Relaxed crystal structures

Ca4FeO5 (R-3m), relaxed in r2SCAN:
{"group": "R-3m", "cell": {"a": 3.333, "c": 40.071}, "sites": [["Fe", "3a", 0, 0, 0], ["O", "6c", 0, 0, 0.0969], ["Ca", "6c", 0, 0, 0.2015], ["O", "6c", 0, 0, 0.3057], ["Ca", "6c", 0, 0, 0.3953], ["O", "3b", 0, 0, 0.5]]}

Ca7Fe2O9 (P-3m1), relaxed in r2SCAN+U:
{"group": "P-3m1", "cell": {"a": 3.333, "c": 48.021}, "sites": [["Ca", "1a", 0, 0, 0], ["Ca", "2d", "1/3", "2/3", 0.8955], ["Ca", "2d", "1/3", "2/3", 0.2089], ["Ca", "2d", "1/3", "2/3", 0.7329], ["Ca", "2c", 0, 0, 0.3254], ["Ca", "2d", "1/3", "2/3", 0.3836], ["Ca", "2d", "1/3", "2/3", 0.5582], ["Ca", "1b", 0, 0, 0.5], ["Fe", "2d", "1/3", "2/3", 0.0522], ["Fe", "2c", 0, 0, 0.1567], ["O", "2d", "1/3", "2/3", 0.9713], ["O", "2c", 0, 0, 0.0758], ["O", "2d", "1/3", "2/3", 0.1331], ["O", "2d", "1/3", "2/3", 0.8197], ["O", "2c", 0, 0, 0.2381], ["O", "2d", "1/3", "2/3", 0.2963], ["O", "2d", "1/3", "2/3", 0.6455], ["O", "2c", 0, 0, 0.4127], ["O", "2d", "1/3", "2/3", 0.4709]]}

Ca7Fe2O9 (Cm), relaxed in r2SCAN+U:
{"group": "Cm", "cell": {"a": 5.798, "b": 9.926, "c": 8.067, "beta": 90.58}, "sites": [["Ca", "2a", 0, 0, 0], ["Ca", "2a", 0.3265, 0, 0.3287], ["Ca", "2a", 0.6592, 0, 0.6781], ["Ca", "4b", 0.1637, 0.1676, 0.6718], ["Ca", "4b", 0.3243, 0.332, 0.3261], ["Fe", "4b", 0.4871, 0.168, 0.0004], ["O", "2a", 0.3335, 0, 0.8397], ["O", "2a", 0.6382, 0, 0.145], ["O", "2a", 0.9905, 0, 0.5008], ["O", "4b", 0.1581, 0.17, 0.1613], ["O", "4b", 0.3352, 0.3231, 0.8473], ["O", "4b", 0.4951, 0.1658, 0.5004]]}

Ca7Fe2O9 (Imm2), relaxed in r2SCAN+U:
{"group": "Imm2", "cell": {"a": 3.38, "b": 41.857, "c": 3.368}, "sites": [["Fe", "4d", 0, 0.0534, 0.03], ["O", "2a", 0, 0, 0.9644], ["O", "4d", 0, 0.4467, 0.8459], ["O", "4d", 0, 0.1062, 0.9616], ["O", "4d", 0, 0.336, -0.0362], ["O", "4d", 0, 0.2212, -0.0359], ["Ca", "2b", 0, 0.5, -0.0224], ["Ca", "4d", 0, 0.3936, -0.0314], ["Ca", "4d", 0, 0.1638, -0.0353], ["Ca", "4d", 0, 0.2787, -0.0358]]}

Ca3Fe2O5 (Imm2), relaxed in r2SCAN+U:
{"group": "Imm2", "cell": {"a": 3.851, "b": 20.303, "c": 3.277}, "sites": [["Fe", "4d", 0, 0.0981, 0.03], ["O", "2a", 0, 0, 0.9526], ["O", "4d", 0, 0.4033, 0.5885], ["O", "4d", 0, 0.197, 1.0078], ["Ca", "2b", 0, 0.5, 0.019], ["Ca", "4d", 0, 0.3096, 0.0374]]}
